Relaxed structures from a DFT study of P on Si's site at the single Shockley stacking fault (3,1) on (0001) in SiC (P63mc); 4H polytype

They can include metastable forms, forms that only their symmetry keeps from distorting, and reference structures, such as a clean host or a free molecule. Many lattices were held, and may come from another functional. Learned potentials proposed many of the starting structures, and made any amorphous part.

A periodic cell with the fault and a point defect at one site (144 C, 1 P and 143 Si atoms, charge +1), relaxed in r2SCAN:
288
Lattice="9.2277 -5.3276 0 0 10.6552 0 -1.538 -0.8879 30.2142" pbc="T T T"
Si 4.615 -2.664 0.002
Si 7.691 -2.664 0.002
Si 0.002 0 0.003
Si 3.078 0 0.003
Si 6.153 0 0.003
Si 1.54 2.664 0.003
Si 4.615 2.664 0.003
Si 7.691 2.664 0.003
Si 0.001 5.328 0.003
Si 3.077 5.328 0.003
Si 6.153 5.328 0.003
Si 1.539 7.992 0.002
C 4.615 -2.664 1.893
C 7.691 -2.664 1.893
C 0.001 0 1.893
C 3.077 0 1.893
C 6.153 0 1.893
C 1.539 2.664 1.893
C 4.615 2.664 1.894
C 7.691 2.664 1.893
C 0.001 5.328 1.893
C 3.077 5.328 1.894
C 6.153 5.328 1.893
C 1.539 7.992 1.893
Si 7.691 -4.44 2.519
Si 3.077 -1.776 2.519
Si 6.153 -1.776 2.519
Si 1.539 0.888 2.519
Si 4.615 0.888 2.519
Si 7.691 0.888 2.519
Si 0.001 3.552 2.519
Si 3.077 3.552 2.519
Si 6.153 3.552 2.519
Si 1.539 6.216 2.519
Si 4.615 6.216 2.519
Si 0.001 8.879 2.519
C 7.69 -4.44 4.405
C 3.076 -1.776 4.405
C 6.152 -1.776 4.405
C 1.538 0.888 4.405
C 4.614 0.888 4.405
C 7.69 0.888 4.405
C 0 3.552 4.405
C 3.076 3.552 4.405
C 6.152 3.552 4.405
C 1.538 6.216 4.405
C 4.614 6.216 4.405
C 0 8.879 4.405
Si 6.152 -3.552 5.035
Si 1.538 -0.888 5.035
Si 4.614 -0.888 5.035
Si 7.69 -0.888 5.035
Si 0 1.776 5.035
Si 3.076 1.776 5.035
Si 6.152 1.776 5.035
Si 1.538 4.44 5.035
Si 4.614 4.44 5.035
Si 7.69 4.44 5.035
Si 0 7.103 5.036
Si 3.076 7.103 5.035
C 6.151 -3.552 6.93
C 1.537 -0.888 6.93
C 4.613 -0.888 6.93
C 7.689 -0.888 6.93
C -0.001 1.776 6.93
C 3.075 1.776 6.93
C 6.151 1.776 6.93
C 1.537 4.439 6.93
C 4.613 4.439 6.93
C 7.689 4.439 6.93
C -0.001 7.103 6.93
C 3.075 7.103 6.93
Si 7.689 -4.44 7.551
Si 3.075 -1.776 7.551
Si 6.151 -1.776 7.551
Si 1.537 0.888 7.551
Si 4.613 0.888 7.551
Si 7.689 0.888 7.551
Si -0.001 3.551 7.551
Si 3.075 3.552 7.551
Si 6.151 3.551 7.551
Si 1.537 6.215 7.551
Si 4.613 6.215 7.551
Si -0.001 8.879 7.551
C 7.689 -4.44 9.442
C 3.075 -1.776 9.442
C 6.151 -1.776 9.442
C 1.537 0.888 9.441
C 4.613 0.888 9.441
C 7.689 0.888 9.442
C -0.001 3.552 9.442
C 3.075 3.551 9.442
C 6.151 3.552 9.442
C 1.537 6.215 9.442
C 4.613 6.215 9.442
C 0 8.879 9.442
Si 4.613 -2.664 10.068
Si 7.689 -2.664 10.068
Si -0.001 0 10.068
Si 3.075 0 10.068
Si 6.151 0 10.068
Si 1.537 2.664 10.068
Si 4.613 2.664 10.068
Si 7.689 2.664 10.068
Si -0.001 5.327 10.068
Si 3.075 5.328 10.068
Si 6.151 5.328 10.068
Si 1.537 7.991 10.068
C 4.614 -2.664 11.967
C 7.689 -2.664 11.967
C -0.001 0 11.966
C 3.076 0 11.966
C 6.152 0 11.967
C 1.538 2.664 11.966
C 4.614 2.664 11.966
C 7.69 2.664 11.967
C 0 5.328 11.967
C 3.076 5.328 11.966
C 6.152 5.328 11.967
C 1.538 7.991 11.967
Si 7.69 -4.439 12.585
Si 3.076 -1.776 12.584
Si 6.151 -1.776 12.585
Si 1.537 0.887 12.582
Si 4.614 0.887 12.582
Si 7.689 0.888 12.585
Si 0 3.552 12.584
Si 3.076 3.552 12.582
Si 6.152 3.552 12.584
Si 1.538 6.215 12.585
Si 4.614 6.215 12.585
Si 0 8.879 12.585
C 7.691 -4.439 14.481
C 3.076 -1.776 14.48
C 6.151 -1.776 14.481
C 1.538 0.888 14.478
C 4.615 0.888 14.478
C 7.69 0.888 14.481
C 0.001 3.552 14.48
C 3.076 3.552 14.478
C 6.152 3.551 14.48
C 1.538 6.215 14.481
C 4.614 6.215 14.481
C 0.001 8.88 14.481
Si 6.152 -3.552 15.099
Si 1.539 -0.888 15.097
Si 4.613 -0.888 15.097
Si 7.69 -0.888 15.098
Si 0.001 1.776 15.097
Si 3.077 1.776 15.085
Si 6.152 1.776 15.097
Si 1.538 4.439 15.097
Si 4.614 4.439 15.097
Si 7.69 4.44 15.098
Si 0 7.104 15.099
Si 3.076 7.103 15.098
C 6.153 -3.552 16.995
C 1.541 -0.885 16.998
C 4.612 -0.885 16.998
C 7.691 -0.888 16.993
C 0.005 1.776 16.998
C 3.077 1.776 16.982
C 6.149 1.776 16.998
C 1.54 4.436 16.998
C 4.613 4.436 16.998
C 7.69 4.44 16.993
C 0.001 7.104 16.995
C 3.077 7.104 16.993
Si 4.614 -2.663 17.616
Si 7.692 -2.664 17.617
Si -0.001 -0.001 17.617
Si 3.077 0.01 17.602
Si 6.155 -0.002 17.617
Si 1.547 2.659 17.602
Si 4.607 2.659 17.602
Si 7.689 2.664 17.616
Si 0.001 5.326 17.617
Si 3.077 5.33 17.618
Si 6.152 5.326 17.617
Si 1.54 7.992 17.617
C 4.61 -2.652 19.513
C 7.704 -2.667 19.513
C -0.004 -0.003 19.514
C 6.158 -0.003 19.514
C 3.077 0.063 19.533
C 1.594 2.632 19.533
C 4.559 2.631 19.533
C 7.677 2.661 19.513
C 0.01 5.317 19.513
C 3.077 5.333 19.514
C 6.143 5.317 19.513
C 1.543 8.004 19.513
Si 6.152 -3.552 20.146
Si 7.697 -0.892 20.149
P 3.076 1.776 20.143
Si 7.684 4.436 20.148
Si 0.001 7.103 20.146
Si 3.077 7.11 20.149
Si 1.522 -0.883 20.155
Si 4.632 -0.884 20.154
Si -0.004 1.759 20.155
Si 6.157 1.759 20.155
Si 1.551 4.452 20.155
Si 4.602 4.451 20.155
C 6.152 -3.553 22.034
C 1.536 -0.888 22.036
C 4.617 -0.889 22.036
C 7.691 -0.889 22.037
C -0.001 1.773 22.036
C 3.076 1.775 21.971
C 6.153 1.773 22.036
C 1.54 4.441 22.036
C 4.613 4.441 22.037
C 7.689 4.438 22.036
C 0.001 7.103 22.034
C 3.076 7.104 22.037
Si 4.615 -2.668 22.667
Si 7.687 -2.664 22.667
Si -0.003 -0.003 22.671
Si 3.076 -0.018 22.658
Si 6.156 -0.003 22.671
Si 1.524 2.672 22.658
Si 4.629 2.671 22.658
Si 7.694 2.664 22.667
Si -0.002 5.329 22.667
Si 3.077 5.331 22.671
Si 6.155 5.329 22.667
Si 1.537 7.987 22.667
C 4.615 -2.663 24.546
C 7.691 -2.666 24.546
C -0.001 -0.001 24.548
C 3.077 0.008 24.534
C 6.154 -0.001 24.548
C 1.546 2.659 24.534
C 4.608 2.659 24.534
C 7.69 2.662 24.546
C 0.002 5.327 24.546
C 3.076 5.328 24.548
C 6.151 5.327 24.546
C 1.538 7.992 24.546
Si 7.689 -4.441 25.185
Si 3.077 -1.776 25.179
Si 6.154 -1.777 25.185
Si 1.537 0.886 25.181
Si 4.616 0.887 25.181
Si 7.692 0.887 25.185
Si 0.001 3.551 25.179
Si 3.077 3.553 25.181
Si 6.152 3.551 25.179
Si 1.539 6.216 25.185
Si 4.615 6.216 25.185
Si 0 8.878 25.185
C 7.69 -4.441 27.072
C 3.077 -1.773 27.067
C 6.154 -1.776 27.072
C 1.539 0.888 27.068
C 4.614 0.888 27.068
C 7.691 0.887 27.072
C 0.004 3.55 27.067
C 3.077 3.551 27.068
C 6.15 3.55 27.067
C 1.539 6.216 27.072
C 4.615 6.216 27.072
C 0 8.879 27.071
Si 4.615 -2.663 27.7
Si 7.692 -2.665 27.7
Si 0.001 0 27.7
Si 3.077 0.001 27.7
Si 6.153 0 27.7
Si 1.54 2.663 27.699
Si 4.614 2.663 27.7
Si 7.69 2.663 27.7
Si 0.002 5.327 27.7
Si 3.077 5.328 27.7
Si 6.152 5.327 27.7
Si 1.539 7.992 27.7
C 4.615 -2.663 29.582
C 7.692 -2.663 29.582
C 0.002 0 29.583
C 3.077 0.001 29.582
C 6.153 0 29.582
C 1.54 2.664 29.582
C 4.615 2.664 29.582
C 7.691 2.664 29.582
C 0.002 5.327 29.582
C 3.077 5.327 29.582
C 6.153 5.327 29.582
C 1.54 7.992 29.582

A periodic cell with the fault and a point defect at one site (144 C, 1 P and 143 Si atoms, charge +1), relaxed in r2SCAN:
288
Lattice="9.2277 -5.3276 0 0 10.6552 0 -1.538 -0.8879 30.2142" pbc="T T T"
Si 7.688 -2.662 -0.003
Si 4.616 2.666 -0.003
Si 1.538 7.99 -0.003
C 4.605 -2.654 1.893
C 7.685 -2.661 1.895
C 0.055 0.032 1.915
C 3.021 0.032 1.915
C 6.139 0.003 1.893
C 1.538 2.6 1.915
C 4.619 2.667 1.895
C 7.698 2.674 1.893
C 0.004 5.316 1.893
C 3.071 5.315 1.893
C 6.165 5.33 1.893
C 1.538 7.986 1.895
Si 7.685 -4.423 2.529
Si 3.064 -1.788 2.529
Si 6.145 -1.772 2.522
P 1.538 0.888 2.52
Si 4.618 0.904 2.529
Si 7.69 0.888 2.52
Si -0.016 3.548 2.529
Si 3.092 3.548 2.529
Si 6.158 3.556 2.522
Si 1.538 6.208 2.522
Si 4.614 6.216 2.52
Si 0.011 8.868 2.529
C 1.537 0.888 4.339
C 7.688 -4.44 4.404
C 3.076 -1.777 4.404
C 6.15 -1.775 4.404
C 4.614 0.887 4.404
C 7.689 0.888 4.402
C -0.001 3.553 4.404
C 3.076 3.552 4.404
C 6.152 3.552 4.404
C 1.537 6.214 4.404
C 4.614 6.215 4.402
C -0.001 8.878 4.404
Si 6.148 -3.55 5.042
Si 1.537 -0.905 5.033
Si 4.615 -0.89 5.042
Si 7.685 -0.886 5.042
Si -0.016 1.784 5.033
Si 3.09 1.784 5.033
Si 6.155 1.778 5.042
Si 1.537 4.442 5.042
Si 4.617 4.442 5.042
Si 7.687 4.438 5.042
Si -0.001 7.099 5.042
Si 3.075 7.099 5.042
C 6.152 -3.552 6.927
C 1.537 -0.881 6.916
C 4.614 -0.889 6.926
C 7.69 -0.889 6.927
C 0.005 1.772 6.916
C 3.069 1.771 6.916
C 6.15 1.775 6.927
C 1.537 4.44 6.926
C 4.612 4.439 6.927
C 7.688 4.439 6.926
C -0.001 7.104 6.927
C 3.075 7.104 6.927
Si 7.689 -4.442 7.555
Si 3.076 -1.776 7.555
Si 6.152 -1.777 7.558
Si 1.537 0.887 7.557
Si 4.613 0.886 7.555
Si 7.689 0.887 7.559
Si 0 3.552 7.555
Si 3.074 3.552 7.555
Si 6.15 3.551 7.558
Si 1.537 6.216 7.558
Si 4.613 6.215 7.559
Si -0.002 8.88 7.555
C 7.691 -4.439 9.436
C 3.074 -1.775 9.436
C 6.151 -1.776 9.438
C 1.537 0.888 9.436
C 4.612 0.888 9.436
C 7.689 0.888 9.439
C -0.001 3.55 9.436
C 3.075 3.55 9.436
C 6.152 3.552 9.438
C 1.537 6.215 9.438
C 4.613 6.215 9.438
C 0.001 8.88 9.436
Si 4.613 -2.664 10.074
Si 7.689 -2.664 10.074
Si 0 0 10.074
Si 3.075 0 10.073
Si 6.151 0 10.074
Si 1.537 2.663 10.074
Si 4.614 2.664 10.074
Si 7.69 2.664 10.074
Si -0.001 5.327 10.074
Si 3.076 5.327 10.074
Si 6.152 5.328 10.074
Si 1.537 7.991 10.074
C 4.613 -2.664 11.963
C 7.69 -2.664 11.963
C 0 0 11.962
C 3.076 0 11.962
C 6.151 0 11.963
C 1.538 2.663 11.963
C 4.614 2.664 11.963
C 7.69 2.664 11.963
C 0 5.327 11.963
C 3.076 5.327 11.963
C 6.152 5.328 11.963
C 1.538 7.991 11.963
Si 7.69 -4.44 12.591
Si 3.076 -1.776 12.591
Si 6.152 -1.776 12.591
Si 1.538 0.888 12.591
Si 4.614 0.888 12.591
Si 7.69 0.888 12.591
Si 0 3.551 12.591
Si 3.076 3.551 12.591
Si 6.152 3.552 12.591
Si 1.538 6.215 12.591
Si 4.614 6.215 12.591
Si 0 8.88 12.591
C 7.691 -4.439 14.477
C 3.077 -1.775 14.476
C 6.153 -1.776 14.476
C 1.539 0.888 14.477
C 4.615 0.888 14.477
C 7.691 0.888 14.476
C 0.001 3.552 14.477
C 3.077 3.552 14.477
C 6.153 3.552 14.476
C 1.539 6.216 14.476
C 4.615 6.216 14.476
C 0.001 8.88 14.477
Si 6.153 -3.552 15.104
Si 1.539 -0.888 15.104
Si 4.615 -0.888 15.104
Si 7.691 -0.888 15.104
Si 0.001 1.776 15.104
Si 3.077 1.776 15.104
Si 6.153 1.776 15.104
Si 1.539 4.44 15.104
Si 4.615 4.44 15.104
Si 7.691 4.44 15.104
Si 0.001 7.104 15.104
Si 3.077 7.104 15.104
C 6.153 -3.551 16.991
C 1.539 -0.888 16.991
C 4.615 -0.887 16.991
C 7.691 -0.887 16.991
C 0.001 1.776 16.991
C 3.077 1.776 16.991
C 6.153 1.776 16.991
C 1.539 4.44 16.991
C 4.615 4.44 16.991
C 7.691 4.44 16.991
C 0.001 7.104 16.991
C 3.077 7.104 16.991
Si 4.615 -2.663 17.621
Si 7.691 -2.663 17.621
Si 0.001 0 17.621
Si 3.077 0 17.621
Si 6.153 0 17.621
Si 1.539 2.664 17.621
Si 4.615 2.664 17.621
Si 7.691 2.664 17.621
Si 0.001 5.328 17.621
Si 3.077 5.328 17.621
Si 6.153 5.328 17.621
Si 1.539 7.992 17.621
C 4.615 -2.663 19.515
C 7.691 -2.663 19.515
C 0.001 0.001 19.515
C 3.077 0.001 19.515
C 6.153 0.001 19.515
C 1.539 2.665 19.515
C 4.615 2.665 19.515
C 7.691 2.665 19.515
C 0.001 5.328 19.515
C 3.077 5.328 19.515
C 6.153 5.328 19.515
C 1.539 7.992 19.515
Si 6.153 -3.551 20.142
Si 1.539 -0.887 20.142
Si 4.615 -0.887 20.142
Si 7.691 -0.887 20.142
Si 0.001 1.777 20.142
Si 3.077 1.777 20.142
Si 6.153 1.777 20.142
Si 1.539 4.441 20.142
Si 4.615 4.44 20.142
Si 7.691 4.44 20.142
Si 0.001 7.104 20.142
Si 3.077 7.104 20.142
C 6.152 -3.551 22.038
C 1.538 -0.887 22.038
C 4.614 -0.887 22.038
C 7.69 -0.887 22.038
C 0 1.777 22.038
C 3.076 1.777 22.038
C 6.152 1.776 22.038
C 1.538 4.441 22.038
C 4.614 4.44 22.038
C 7.69 4.44 22.038
C 0 7.104 22.038
C 3.077 7.104 22.038
Si 4.614 -2.663 22.658
Si 7.69 -2.663 22.657
Si 0 0.001 22.657
Si 3.077 0.001 22.657
Si 6.152 0.001 22.658
Si 1.538 2.665 22.657
Si 4.614 2.664 22.658
Si 7.69 2.664 22.657
Si 0 5.329 22.658
Si 3.076 5.328 22.658
Si 6.152 5.328 22.657
Si 1.539 7.992 22.657
C 0 0.001 24.55
C 1.538 7.992 24.55
C 4.614 -2.663 24.551
C 7.69 -2.663 24.55
C 3.076 0.001 24.55
C 6.152 0.001 24.552
C 1.538 2.665 24.55
C 4.613 2.665 24.551
C 7.689 2.665 24.55
C 0 5.329 24.551
C 3.076 5.328 24.551
C 6.151 5.328 24.55
Si 7.689 -4.439 25.173
Si 3.076 -1.775 25.175
Si 6.152 -1.775 25.176
Si 1.539 0.889 25.173
Si 4.614 0.888 25.176
Si 7.69 0.889 25.176
Si 0 3.553 25.175
Si 3.075 3.553 25.176
Si 6.152 3.553 25.175
Si 1.538 6.217 25.176
Si 4.614 6.216 25.176
Si 0 8.879 25.173
C 7.689 -4.438 27.073
C 3.076 -1.775 27.076
C 6.153 -1.775 27.077
C 1.538 0.889 27.073
C 4.613 0.888 27.077
C 7.689 0.89 27.077
C 0 3.553 27.076
C 3.075 3.552 27.077
C 6.152 3.552 27.076
C 1.538 6.217 27.077
C 4.615 6.215 27.077
C 0 8.88 27.073
Si 4.614 -2.664 27.692
Si 7.691 -2.663 27.691
Si 0 0.001 27.679
Si 3.075 0 27.691
Si 6.152 0.001 27.693
Si 1.537 2.664 27.691
Si 4.613 2.664 27.691
Si 7.69 2.666 27.691
Si 0 5.329 27.691
Si 3.076 5.328 27.693
Si 6.153 5.327 27.691
Si 1.538 7.993 27.691
C 4.614 -2.663 29.586
C 7.693 -2.666 29.592
C 0 0.001 29.575
C 3.072 0 29.592
C 6.152 0.001 29.588
C 1.536 2.661 29.592
C 4.614 2.664 29.586
C 7.691 2.668 29.592
C 0 5.328 29.586
C 3.076 5.328 29.588
C 6.156 5.327 29.592
C 1.537 7.996 29.591
Si 3.076 -3.55 30.21
Si -1.529 -0.883 30.197
Si 1.53 -0.882 30.197
Si 4.613 -0.888 30.21
Si 0 1.767 30.197
Si 6.152 1.778 30.21
Si -1.537 4.44 30.21
Si 1.537 4.44 30.21
Si 4.615 4.44 30.21

A periodic cell with the fault and a point defect at one site (144 C, 1 P and 143 Si atoms, charge +1), relaxed in r2SCAN:
288
Lattice="9.2277 -5.3276 0 0 10.6552 0 -1.538 -0.8879 30.2142" pbc="T T T"
Si 4.621 -2.667 0.004
Si 7.703 -2.651 0.012
Si 3.081 -0.016 0.011
Si 6.153 0 0.004
Si 1.526 2.677 0.011
Si 4.608 2.66 0.004
Si 7.674 2.669 0.011
Si 0.001 5.336 0.005
Si 3.076 5.328 0.004
Si 6.148 5.312 0.011
Si 1.556 7.997 0.011
C 0.001 0.001 1.826
C 4.615 -2.663 1.894
C 7.692 -2.661 1.894
C 3.078 -0.001 1.894
C 6.152 0.001 1.892
C 1.537 2.667 1.894
C 4.614 2.664 1.893
C 7.688 2.665 1.894
C 0.001 5.329 1.894
C 3.077 5.328 1.892
C 6.151 5.326 1.894
C 1.542 7.993 1.894
Si 7.676 -4.431 2.514
Si 3.08 -1.777 2.528
Si 6.15 -1.773 2.524
Si 1.553 0.897 2.514
Si 4.618 0.89 2.524
Si 7.69 0.886 2.524
Si 0 3.557 2.528
Si 3.079 3.555 2.524
Si 6.149 3.55 2.528
Si 1.54 6.213 2.524
Si 4.611 6.217 2.524
Si 0.001 8.864 2.514
C 7.697 -4.443 4.39
C 3.077 -1.776 4.405
C 6.153 -1.775 4.403
C 1.531 0.884 4.39
C 4.613 0.887 4.403
C 7.689 0.889 4.403
C 0 3.553 4.405
C 3.075 3.552 4.403
C 6.151 3.552 4.404
C 1.539 6.217 4.403
C 4.615 6.215 4.403
C 0 8.888 4.39
Si 6.153 -3.552 5.036
Si 1.539 -0.889 5.037
Si 4.614 -0.888 5.042
Si 7.69 -0.887 5.041
Si 0 1.778 5.038
Si 3.075 1.776 5.036
Si 6.151 1.776 5.041
Si 1.538 4.441 5.041
Si 4.613 4.439 5.042
Si 7.688 4.439 5.038
Si 0 7.105 5.036
Si 3.077 7.103 5.042
C 6.154 -3.553 6.923
C 1.537 -0.888 6.924
C 4.614 -0.889 6.927
C 7.69 -0.887 6.927
C 0 1.775 6.924
C 3.073 1.774 6.923
C 6.151 1.776 6.927
C 1.537 4.44 6.927
C 4.613 4.439 6.928
C 7.69 4.44 6.924
C 0 7.106 6.923
C 3.076 7.103 6.928
Si 7.69 -4.44 7.556
Si 3.076 -1.776 7.556
Si 6.152 -1.776 7.556
Si 1.537 0.887 7.556
Si 4.613 0.887 7.556
Si 7.69 0.889 7.556
Si 0 3.552 7.556
Si 3.075 3.551 7.556
Si 6.151 3.551 7.556
Si 1.538 6.216 7.556
Si 4.614 6.215 7.556
Si 0 8.88 7.555
C 7.69 -4.44 9.438
C 3.076 -1.775 9.438
C 6.152 -1.776 9.438
C 1.538 0.888 9.438
C 4.614 0.888 9.438
C 7.69 0.889 9.439
C 0 3.551 9.438
C 3.076 3.551 9.438
C 6.152 3.552 9.439
C 1.538 6.216 9.439
C 4.615 6.216 9.438
C 0 8.88 9.438
Si 4.614 -2.663 10.073
Si 7.69 -2.664 10.073
Si 0 0 10.073
Si 3.076 0 10.073
Si 6.152 0 10.072
Si 1.538 2.664 10.073
Si 4.614 2.664 10.073
Si 7.69 2.664 10.073
Si 0.001 5.328 10.073
Si 3.076 5.328 10.072
Si 6.152 5.328 10.073
Si 1.538 7.992 10.073
C 4.614 -2.663 11.964
C 7.69 -2.663 11.964
C 0.001 0 11.964
C 3.076 0.001 11.964
C 6.152 0.001 11.964
C 1.539 2.664 11.964
C 4.615 2.664 11.964
C 7.69 2.664 11.964
C 0.001 5.328 11.964
C 3.076 5.328 11.964
C 6.152 5.328 11.964
C 1.538 7.992 11.964
Si 7.69 -4.439 12.59
Si 3.077 -1.775 12.59
Si 6.152 -1.775 12.59
Si 1.539 0.889 12.59
Si 4.615 0.889 12.59
Si 7.691 0.888 12.59
Si 0.001 3.552 12.59
Si 3.076 3.552 12.59
Si 6.152 3.552 12.59
Si 1.538 6.216 12.59
Si 4.614 6.216 12.59
Si 0.001 8.88 12.591
C 7.691 -4.439 14.478
C 3.077 -1.775 14.478
C 6.153 -1.775 14.478
C 1.539 0.889 14.478
C 4.615 0.889 14.478
C 7.691 0.889 14.478
C 0.001 3.552 14.478
C 3.077 3.553 14.478
C 6.153 3.553 14.478
C 1.539 6.216 14.478
C 4.615 6.216 14.477
C 0.001 8.88 14.478
Si 6.153 -3.551 15.103
Si 1.539 -0.887 15.103
Si 4.615 -0.887 15.103
Si 7.691 -0.887 15.103
Si 0.001 1.777 15.103
Si 3.077 1.777 15.103
Si 6.153 1.777 15.103
Si 1.539 4.44 15.103
Si 4.615 4.441 15.103
Si 7.691 4.441 15.103
Si 0.001 7.104 15.103
Si 3.077 7.104 15.103
C 6.153 -3.551 16.992
C 1.539 -0.887 16.993
C 4.615 -0.887 16.992
C 7.691 -0.887 16.993
C 0.001 1.777 16.992
C 3.077 1.777 16.993
C 6.153 1.777 16.992
C 1.539 4.441 16.992
C 4.615 4.441 16.993
C 7.691 4.441 16.993
C 0.001 7.104 16.993
C 3.077 7.105 16.992
Si 4.615 -2.663 17.62
Si 7.691 -2.663 17.62
Si 0.001 0.001 17.62
Si 3.077 0.001 17.62
Si 6.153 0.001 17.621
Si 1.539 2.665 17.62
Si 4.615 2.665 17.62
Si 7.691 2.665 17.62
Si 0.001 5.328 17.621
Si 3.077 5.329 17.62
Si 6.153 5.329 17.62
Si 1.539 7.992 17.62
C 4.614 -2.663 19.517
C 7.69 -2.663 19.516
C 0.001 0.001 19.516
C 3.077 0.001 19.516
C 6.152 0.001 19.517
C 1.539 2.665 19.517
C 4.615 2.665 19.516
C 7.69 2.664 19.516
C 0.001 5.328 19.517
C 3.076 5.328 19.516
C 6.152 5.329 19.516
C 1.539 7.992 19.516
Si 6.152 -3.551 20.14
Si 1.539 -0.887 20.14
Si 4.614 -0.887 20.141
Si 7.69 -0.887 20.141
Si 0.001 1.777 20.14
Si 3.076 1.777 20.141
Si 6.152 1.776 20.14
Si 1.539 4.44 20.142
Si 4.614 4.44 20.14
Si 7.69 4.44 20.14
Si 0.001 7.104 20.14
Si 3.077 7.104 20.141
C 6.152 -3.551 22.038
C 1.538 -0.888 22.038
C 4.614 -0.888 22.041
C 7.69 -0.887 22.039
C 0 1.776 22.038
C 3.075 1.776 22.039
C 6.152 1.776 22.038
C 1.538 4.44 22.041
C 4.614 4.44 22.038
C 7.69 4.44 22.038
C 0 7.104 22.038
C 3.076 7.103 22.039
Si 4.614 -2.664 22.657
Si 7.69 -2.663 22.655
Si 0 0 22.654
Si 3.075 0 22.657
Si 6.152 0.001 22.657
Si 1.538 2.664 22.657
Si 4.613 2.664 22.655
Si 7.69 2.664 22.654
Si 0 5.328 22.657
Si 3.077 5.328 22.657
Si 6.152 5.328 22.654
Si 1.538 7.991 22.655
C 7.69 -2.662 24.55
C -0.001 0 24.549
C 4.613 2.663 24.55
C 7.69 2.665 24.549
C 6.152 5.328 24.549
C 1.539 7.991 24.55
C 4.615 -2.665 24.553
C 3.074 0 24.553
C 6.152 0.002 24.553
C 1.537 2.663 24.552
C -0.001 5.329 24.553
C 3.078 5.328 24.553
Si 7.69 -4.438 25.168
Si 3.077 -1.776 25.174
Si 6.152 -1.774 25.174
Si 1.536 0.887 25.175
Si 4.613 0.888 25.174
Si 7.69 0.891 25.176
Si 0 3.553 25.174
Si 3.075 3.551 25.174
Si 6.151 3.551 25.168
Si 1.539 6.215 25.174
Si 4.617 6.215 25.176
Si 0.001 8.879 25.168
C 7.69 -4.437 27.071
C 3.079 -1.778 27.075
C 6.153 -1.772 27.075
C 1.531 0.884 27.084
C 4.611 0.887 27.075
C 7.69 0.897 27.085
C 3.074 3.549 27.074
C -0.001 3.555 27.075
C 6.15 3.551 27.072
C 1.542 6.215 27.075
C 4.621 6.212 27.085
C 0.003 8.878 27.071
Si 4.619 -2.663 27.692
Si 7.69 -2.658 27.689
Si -0.01 -0.005 27.676
Si 3.075 -0.003 27.692
Si 6.15 0.004 27.692
Si 1.534 2.664 27.692
Si 4.609 2.661 27.689
Si 7.69 2.676 27.676
Si 0.002 5.331 27.692
Si 3.078 5.324 27.692
Si 6.162 5.323 27.676
Si 1.544 7.989 27.689
C 4.624 -2.672 29.583
C 7.69 -2.657 29.582
C -0.052 -0.03 29.602
C 3.064 -0.003 29.583
C 6.156 0.013 29.583
C 1.53 2.655 29.583
C 4.61 2.662 29.582
C 7.691 2.726 29.602
C -0.003 5.341 29.583
C 3.089 5.325 29.583
C 6.205 5.297 29.602
C 1.544 7.99 29.582
P -1.537 -0.887 30.211
